Relaxed structures: amorphous As9S50Se41

A learned potential made each cell by melting and quenching, and DFT then relaxed it at 0 K.

A cell of the glass, with its volume free (As8S49Se40), relaxed in r2SCAN+rVV10:
97
Lattice="14.2319 0 0 0 14.2319 0 0 0 14.2319" pbc="T T T"
Se 1.521 5.748 0.154
S 5.134 6.325 0.203
S 14.156 13.034 0.362
S 2.343 2.565 0.631
As 10.673 9.991 0.863
S 13.015 10.019 0.852
Se 10.479 13.697 0.888
Se 12.459 2.749 1.213
Se 1.854 7.605 1.501
S 2.441 4.306 1.646
S 10.712 7.915 1.718
Se 9.066 3.95 1.795
Se 12.905 5.018 1.768
Se 5.633 5.021 1.917
Se 1.197 12.361 1.984
Se 4.315 10.387 2.091
S 7.739 5.584 2.417
S 9.028 0.207 2.498
Se 13.961 1.534 2.466
S 6.426 9.598 2.596
S 0.083 7.808 2.877
Se 9.985 10.899 3.016
Se 4.953 0.886 3.09
Se 13.651 11.883 3.533
S 12.1 5.213 3.812
As 9.858 8.61 3.753
S 3.831 11.365 4.013
S 10.079 0.072 4.183
S 3.151 0.801 4.379
S 11.06 1.95 4.351
S 13.001 1.661 4.568
S 2.512 2.748 4.556
S 6.42 9.221 4.566
Se 6.514 1.678 4.659
As 3.847 7.043 4.766
S 2.454 10.077 4.821
S 5.86 3.778 4.901
Se 0.57 7.116 4.881
Se 13.924 4.879 4.98
S 6.145 7.227 4.992
Se 11.655 9.24 5.232
S 0.095 12.933 5.328
As 4.012 3.414 6.174
Se 9.231 4.063 6.21
S 3.378 8.827 6.153
S 3.389 5.554 6.474
Se 11.886 7.414 6.701
Se 0.504 11.334 6.83
Se 7.98 12.55 6.999
S 8.534 7.43 7.193
S 6.147 11.355 7.331
Se 7.837 5.368 7.575
S 10.471 3.122 7.781
Se 9.767 11.476 8.038
S 9.522 1.376 8.21
S 10.28 7.772 8.181
S 13.126 11.881 8.269
Se 3.944 13.69 8.425
S 6.145 2.285 8.552
Se 4.662 7.422 8.992
S 5.218 11.97 9.028
As 0.395 13.121 9.401
S 4.682 1.242 9.506
S 1.278 3.674 9.626
Se 7.995 1.821 9.745
S 1.236 7.37 9.689
Se 3.32 4.379 9.895
Se 10.219 12.832 9.94
Se 6.237 8.747 10.102
S 1.335 11.21 10.234
S 7.775 7.191 10.456
As 3.135 6.723 10.733
S 11.487 9.748 10.692
Se 14.082 6.283 11.016
Se 13.324 14.002 11.257
Se 0.395 3.089 11.598
S 0.839 0.965 11.948
As 10.488 11.403 11.859
Se 2.578 12.015 11.895
S 8.624 10.073 12.041
Se 11.356 8.096 12.169
S 10.308 1.697 12.262
Se 9.189 3.595 12.423
S 5.498 14.184 12.535
Se 7.832 6.726 12.571
S 13.459 7.684 12.637
As 5.677 11.235 12.706
S 5.956 5.479 12.798
Se 3.625 2.831 13.055
Se 9.201 0.036 13.254
Se 5.774 1.912 13.433
S 4.503 9.434 13.417
Se 2.357 10.231 13.398
S 13.676 11.235 13.608
S 7.654 10.688 13.736
S 4.96 12.88 14.117
S 10.118 4.566 14.174

A cell of the glass, with its volume free (As10S50Se41), relaxed in r2SCAN+rVV10:
101
Lattice="14.3722 0 0 0 14.3722 0 0 0 14.3722" pbc="T T T"
Se 6.387 12.603 0.055
Se 1.004 5.191 0.245
S 9.851 12.933 0.274
S 12.293 0.589 0.91
S 11.857 10.419 0.884
Se 1.224 0.786 1.032
Se 3.57 7.28 1.126
S 11.722 2.527 1.237
S 7.345 11.176 1.34
S 3.341 0.782 1.448
S 3.622 9.445 1.532
S 9.245 8.124 1.59
S 9.758 2.396 1.849
Se 10.081 6.099 1.843
Se 6.168 3.41 2.249
Se 1.226 4.167 2.371
Se 10.491 9.706 2.468
Se 6.489 5.727 2.604
Se 1.73 9.899 2.631
Se 3.745 13.509 2.898
Se 12.473 14.047 2.947
S 4.421 6.366 2.973
S 7.57 11.954 3.227
S 13.638 4.433 3.321
S 10.322 14.104 3.538
S 9.922 1.725 3.789
Se 5.871 9.166 3.992
S 5.095 2.809 4.097
S 12.761 7.783 4.093
S 5.861 11.371 4.221
S 2.043 8.818 4.495
S 0.555 1.552 4.779
As 14.039 6.05 4.884
S 3.433 14.309 4.947
Se 10.831 7.765 5.146
Se 6.722 0.236 5.233
S 7.458 8.549 5.388
S 13.106 1.756 5.598
S 6.359 2.495 5.633
S 10.853 11.323 5.713
Se 1.416 13.988 5.67
S 12.766 12.094 5.775
Se 3.143 10.091 5.963
S 2.141 4.654 6.328
Se 12.296 5.167 6.357
Se 8.446 13.874 6.526
Se 5.732 5.639 6.602
Se 10.976 9.408 6.819
S 2.613 6.492 6.948
As 8.101 5.356 7.075
As 6.154 7.96 7.166
Se 13.284 3.24 7.257
S 1.542 10.617 7.392
Se 12.841 13.358 7.55
Se 0.611 7.361 7.784
Se 2.842 3.198 7.946
Se 7.48 11.105 8.132
S 8.418 2.233 8.186
Se 8.07 7.317 8.486
Se 5.107 13.702 8.48
S 10.303 1.779 8.846
S 1.527 9.076 8.765
As 7.444 13.407 8.788
S 7.992 4.093 8.942
S 13.352 11.801 9.155
Se 12.114 7.659 9.599
Se 4.795 1.327 9.673
S 1.894 4.12 9.695
S 6.401 10.145 9.807
Se 5.035 5.406 10.15
S 0.271 2.999 10.309
Se 11.073 9.547 10.403
Se 10.553 12.954 10.647
S 14.183 12.964 10.557
As 9.802 0.894 10.87
Se 4.446 7.35 11.229
S 0.987 6.893 11.396
S 9.244 8.579 11.355
As 7.885 10.384 11.52
As 13.133 6.524 11.614
Se 11.951 1.506 11.746
S 4.684 3.866 11.735
S 3.849 12.974 11.657
As 3.962 0.842 11.93
As 6.777 2.929 11.947
As 12.419 13.5 12.052
Se 0.808 2.312 12.369
S 13.877 9.611 12.455
S 6.282 7.462 12.562
Se 1.454 8.654 12.721
Se 8.872 5.618 12.984
S 6.47 9.406 13.048
S 5.885 1.239 13.179
S 12.692 8.09 13.169
S 14.041 3.759 13.607
Se 10.625 11.034 13.573
Se 3.033 12.308 13.641
S 8.382 13.744 13.682
S 7.548 4.014 13.797
Se 0.918 13.085 14.027
S 10.711 5.466 14.175

A cell of the glass, with its volume free (As8S49Se40), relaxed in r2SCAN+rVV10:
97
Lattice="14.2454 0 0 0 14.2454 0 0 0 14.2454" pbc="T T T"
S 10.829 13.291 0.136
Se 2.747 4.755 0.165
Se 4.139 9.488 0.374
Se 1.775 10.114 0.421
Se 13.622 2.521 0.464
S 9.792 3.574 0.505
S 7.65 6.48 0.537
Se 1.917 6.951 0.518
As 9.815 6.949 1.003
S 14.012 6.586 1.09
As 5.993 13.538 1.126
S 1.178 1.67 1.361
Se 9.603 9.275 1.682
S 7.602 0.626 1.957
S 10.507 2.515 2.106
As 7.245 9.242 2.096
Se 12.674 11.266 2.1
S 10.953 12.831 2.108
Se 7.271 5.078 2.24
As 13.944 0.327 2.45
As 12.506 3.555 2.462
Se 1.557 10.38 2.692
S 2.276 12.536 2.818
Se 13.749 7.591 3.018
Se 4.653 3.094 3.27
S 7.363 11.184 3.276
Se 5.174 11.52 3.534
Se 4.155 0.853 3.647
S 3.482 6.341 3.636
S 1.957 4.946 3.713
S 8.233 6.358 3.776
Se 7.204 0.168 4.131
Se 13.272 2.022 4.093
S 7.065 7.972 4.067
S 0.997 13.512 4.053
S 6.487 3.331 4.532
As 0.294 6.024 4.774
S 4.458 10.027 4.99
S 9.136 13.797 4.962
S 11.311 9.257 5.537
Se 12.254 12.558 5.48
Se 3.611 6.691 5.797
Se 3.47 0.493 5.913
Se 9.926 1.384 5.922
S 6.047 4.776 5.878
Se 11.105 5.753 5.853
S 1.597 7.582 5.875
S 13.16 8.798 6.239
Se 10.704 11.082 6.598
S 11.74 3.854 6.676
S 5.34 0.377 7
Se 4.59 10.853 7.02
S 13.419 13.515 7.006
Se 4.528 3.793 7.243
S 9.474 6.587 7.229
Se 0.663 11.881 7.575
S 6.605 10.218 7.704
S 8.952 1.302 7.917
S 6.548 8.192 7.862
S 13.336 3.908 7.979
Se 8.433 4.855 8.003
S 12.901 7.746 8.036
S 5.524 2.153 8.203
S 2.146 13.034 8.673
S 10.803 13.072 9.093
S 10.381 0.815 9.284
Se 14.19 8.677 9.518
Se 1.945 2.577 9.745
S 12.486 3.626 9.827
Se 5.518 7.667 9.75
Se 9.13 11.874 9.982
S 9.208 4.73 10.101
Se 12.963 10.491 10.41
Se 0.312 1.149 10.637
Se 1.524 13.375 10.767
S 12.63 5.392 10.865
As 10.947 9.267 10.931
Se 1.923 6.164 11
S 7.128 7.381 11.231
Se 7.426 5.188 11.295
Se 3.587 2.744 11.378
Se 6.196 12.279 11.682
S 7.09 1.901 11.941
S 9.963 11.101 11.865
S 4.147 11.468 11.928
As 3.67 5.074 12.171
Se 0.087 5.179 12.196
S 4.223 9.493 12.429
S 11.797 8.198 12.736
Se 8.924 0.981 12.765
S 10.362 2.656 13.005
S 10.211 6.908 12.983
S 5.999 2.372 13.623
S 12.749 13.349 13.69
Se 7.251 12.151 13.757
S 4.814 0.769 14.052
Se 12.981 11.125 14.051

A cell of the glass, with its volume free (As10S51Se42), relaxed in r2SCAN+rVV10:
103
Lattice="14.437 0 0 0 14.437 0 0 0 14.437" pbc="T T T"
Se 8.39 10.125 0.23
S 10.456 13.501 0.158
S 12.42 14.016 0.315
S 1.472 8.071 0.425
Se 9.286 0.907 0.472
Se 5.559 2.301 0.569
S 4.607 6.474 0.56
As 4.782 8.759 0.589
As 1.344 0.411 0.752
Se 5.56 12.017 0.827
Se 2.012 2.758 0.926
Se 1.344 6.1 1.433
S 2.683 9.247 1.544
S 12.876 4.344 1.887
S 13.591 6.205 2.026
S 7.154 2.305 2.146
S 10.274 7.777 2.095
S 7.944 0.445 2.253
Se 2.895 13.806 2.346
As 5.484 6.351 2.643
Se 6.174 8.667 2.568
Se 6.052 11.807 3.121
Se 1.82 2.97 3.204
S 11.426 1.636 3.288
Se 11.352 9.256 3.321
S 4.046 2.541 3.646
As 9.462 6.396 3.715
S 9.913 2.87 3.853
Se 3.432 6.543 3.906
S 1.695 13.271 4.079
As 9.197 9.94 4.243
Se 5.815 13.876 4.404
S 0.431 8.177 4.685
S 11.438 6.184 4.8
Se 12.806 2.057 4.974
S 8.408 7.915 5.004
S 4.621 3.681 5.189
S 4.183 10.339 5.413
S 1.997 0.469 5.497
As 9.202 1.479 5.498
Se 0.07 6.206 5.52
S 4.599 7.08 5.743
S 13.719 9.544 5.716
Se 6.357 10.524 5.98
S 9.578 10.481 6.438
S 10.329 12.408 6.436
As 6.705 12.888 6.446
S 3.63 8.718 6.492
Se 10.813 5.057 6.568
Se 11.359 1.3 6.693
S 7.995 3.003 6.724
Se 0.661 10.853 6.842
S 0.668 0.113 6.935
S 1.761 5.644 6.974
Se 4.588 2.563 7.104
S 6.594 1.594 7.318
Se 0.923 3.645 7.268
S 12.077 12.104 7.536
S 4.797 13.222 7.619
Se 6.789 5.674 8.27
Se 10.88 6.68 8.29
Se 6.152 7.881 8.53
S 1.631 13.613 8.563
Se 1.185 9.579 8.729
Se 13.102 6.571 8.969
S 11.988 13.281 9.175
Se 7.974 9.179 9.274
Se 9.496 1.383 9.51
Se 9.51 3.746 9.549
S 13.783 1.673 9.66
As 0.547 3.589 9.703
Se 5.518 13.216 9.683
Se 4.091 4.046 9.954
S 6.268 4.342 9.969
S 13.864 9.725 10.093
S 13.127 4.788 10.294
S 5.325 11.062 10.369
As 0.658 0.033 10.512
S 2.919 7.788 10.687
Se 8.819 12.995 10.882
S 7.029 10.172 11.009
Se 11.069 12.359 11.013
Se 1.051 6.877 11.263
S 14.144 11.375 11.264
S 2.269 1.255 11.648
S 10.163 3.834 11.724
As 8.95 0.818 11.783
S 6.662 1.14 11.884
Se 10.583 9.093 11.925
S 3.828 4.955 12.071
S 3.683 8.832 12.276
S 1.916 5.006 12.44
Se 2.963 10.94 12.368
Se 9.295 5.577 12.659
Se 11.236 6.999 12.671
Se 12.681 0.714 12.812
S 6.51 2.801 13.067
Se 0.734 10.799 13.133
S 13.653 2.619 13.32
Se 2.787 14.272 13.256
S 10.397 10.234 13.85
S 7.39 12.117 14.058
Se 12.18 4.012 14.191

A cell of the glass, with its volume free (As8S49Se40), relaxed in r2SCAN+rVV10:
97
Lattice="14.2558 0 0 0 14.2558 0 0 0 14.2558" pbc="T T T"
Se 3.689 1.946 0.322
Se 13.778 6.47 0.396
As 2.545 4.143 0.532
S 0.087 10.163 0.578
Se 6.417 6.833 0.725
Se 2.658 12.867 0.967
Se 13.311 4.019 1.168
S 8.752 11.122 1.231
S 6.994 0.747 1.338
As 2.141 10.526 1.39
S 10.01 2.295 1.514
Se 1.508 6.846 1.514
S 6.867 2.732 1.712
Se 5.465 8.609 2.016
S 4.044 4.769 2.119
S 11.63 8.54 2.329
S 12.026 11.956 2.323
Se 12.69 1.553 2.393
As 4.682 2.592 2.395
Se 9.937 12.621 2.408
S 9.618 8.326 2.609
S 3.313 13.325 3.019
S 8.756 4.953 3.145
Se 5.321 12.393 3.158
As 10.736 3.632 3.255
S 1.632 2.569 3.355
Se 6.945 14.054 3.381
S 0.351 1.027 3.462
S 0.927 7.147 3.666
Se 12.225 10.209 3.672
Se 9.283 6.812 4.183
S 14.196 5.492 4.272
Se 5.692 8.293 4.323
S 9.643 2.476 4.937
Se 1.38 3.993 5.084
S 6.708 10.057 5.189
Se 6.392 4.489 5.533
S 10.962 1.11 5.695
S 4.584 0.781 6.002
Se 12.852 2.233 6.04
As 8.761 9.546 5.979
S 9.049 11.871 6.007
S 2.66 0.333 6.385
Se 11.192 5.363 6.434
Se 12.577 7.264 6.377
Se 12.378 12.566 6.524
S 7.223 6.272 6.597
Se 4.4 4.646 6.731
S 5.723 13.902 7.352
S 10.328 12.328 7.475
S 1.99 7.29 7.625
S 11.492 8.718 7.63
Se 12.274 3.718 7.751
Se 13.682 11.235 7.908
Se 1.856 1.707 7.994
S 8.38 9.256 8.233
Se 7.13 1.001 8.335
S 0.663 6.011 8.541
S 8.768 4.008 8.717
S 5.291 4.36 8.729
S 6.633 10.279 8.689
As 7.203 5.673 8.755
Se 2.579 8.803 9.084
Se 2.269 12.652 9.445
As 3.301 0.718 9.599
S 12.212 8.658 9.56
S 4.493 7.771 9.746
Se 14.14 12.644 9.737
Se 1.696 4.527 9.8
S 5.795 9.237 10.249
Se 6.27 2.029 10.318
Se 11.393 5.405 10.477
As 10.464 7.613 10.533
S 9.519 4.217 10.599
Se 11.235 11.924 10.894
S 9.254 12.894 11.111
Se 0.079 1.641 11.447
S 2.959 11.775 11.448
Se 5.101 12.093 11.359
Se 2.39 1.771 11.553
S 6.811 0.694 12.033
Se 1.24 5.433 12.016
S 8.163 11.465 12.089
Se 0.348 10.023 12.616
S 5.136 14.017 12.613
S 11.013 8.323 12.666
S 2.061 8.648 12.784
S 3.224 5.461 12.999
S 11.925 11.904 12.999
Se 0.131 0.05 13.304
Se 7.795 7.616 13.308
Se 12.212 3.362 13.494
S 9.957 6.934 13.663
S 12.301 13.807 13.664
S 3.339 9.894 13.754
S 7.688 12.057 14.02
S 10.094 3.564 14.187

A cell of the glass, with its volume free (As10S51Se42), relaxed in r2SCAN+rVV10:
103
Lattice="14.2681 0 0 0 14.2681 0 0 0 14.2681" pbc="T T T"
As 10.056 7.061 0.104
S 7.377 0.656 0.195
S 0.271 6.122 0.231
S 2.366 12.939 0.333
Se 1.939 10.765 0.365
S 3.637 7.499 0.532
Se 13.266 3.072 0.568
Se 7.519 10.85 0.655
Se 4.723 5.609 0.831
Se 11.53 0.254 0.925
Se 4.476 13.276 0.953
S 7.576 3.784 1.258
S 4.775 9.017 1.295
Se 8.029 7.009 1.452
S 9.847 13.086 1.451
S 4.118 2.338 1.736
As 1.95 3.097 1.729
S 8.211 14.189 1.925
S 11.002 4.672 1.961
S 0.523 6.542 2.21
Se 12.111 10.952 2.451
S 4.187 0.493 2.578
S 9.07 8.401 2.803
S 13.741 12.356 2.821
Se 13.304 2.668 3.013
Se 13.017 7.601 2.973
S 0.955 1.594 3.126
Se 8.527 3.441 3.246
Se 0.995 10.88 3.73
As 11.714 5.688 3.755
S 3.571 6.836 4.042
S 10.56 11.26 4.003
S 2.594 12.273 4.172
Se 6.585 2.859 4.486
Se 9.893 7.217 4.494
S 3.165 3.692 4.897
S 3.618 8.633 4.97
Se 5.691 9.444 4.958
S 6.374 4.99 5.133
Se 5.989 13.364 5.292
S 12.722 0.306 5.552
S 11.183 10.196 5.646
As 4.249 5.465 5.825
Se 1.277 3.861 6.022
Se 4.086 0.239 6.111
Se 9.756 4.207 6.206
Se 6.815 7.905 6.346
As 2.333 12.863 6.373
Se 9.932 1.916 6.597
Se 0.2 8.798 6.647
S 12.189 1.785 6.837
Se 13.275 12.786 6.784
S 7.429 13.659 6.918
S 11.391 11.651 7.066
Se 13.512 6.697 7.211
S 3.363 11.026 7.19
S 11.408 7.185 7.334
Se 1.296 1.964 7.377
Se 6.187 2.346 7.881
S 8.852 5.252 7.923
As 8.043 11.691 7.909
S 0.226 10.181 8.343
Se 4.848 4.122 8.371
Se 5.746 7.891 8.442
Se 2.305 10.616 9.062
Se 10.5 5.913 9.246
S 7.882 2.288 9.342
S 6.328 11.166 9.327
S 9.309 13.052 9.253
S 1.755 2.741 9.438
Se 2.174 6.531 9.634
S 6.941 9.256 9.712
Se 4.404 14.22 9.694
S 11.344 1.391 10.131
Se 10.245 11.483 10.433
S 12.629 2.932 10.479
Se 0.298 1.737 10.696
S 13.051 7.328 10.725
Se 0.255 5.717 10.771
S 6.315 14.084 10.779
S 6.892 1.764 11.056
Se 8.868 5.214 11.227
Se 3.8 6.713 11.292
As 4.942 4.556 11.458
Se 2.908 14.166 11.516
S 13.76 10.451 11.939
Se 10.318 0.833 11.984
S 8.704 11.594 12.096
S 3.135 3.596 12.417
S 9.222 8.346 12.642
S 2.989 10.219 12.563
S 4.771 11.082 12.733
As 13.038 8.413 12.769
Se 3.815 1.53 12.934
Se 10.222 5.012 13.073
S 11.885 13.933 13.123
S 6.03 5.487 13.332
S 0.82 7.846 13.453
As 6.096 9.364 13.745
As 9.591 10.308 13.697
Se 13.888 11.474 13.836
S 0.855 2.062 14.249
S 8.374 2.461 14.231
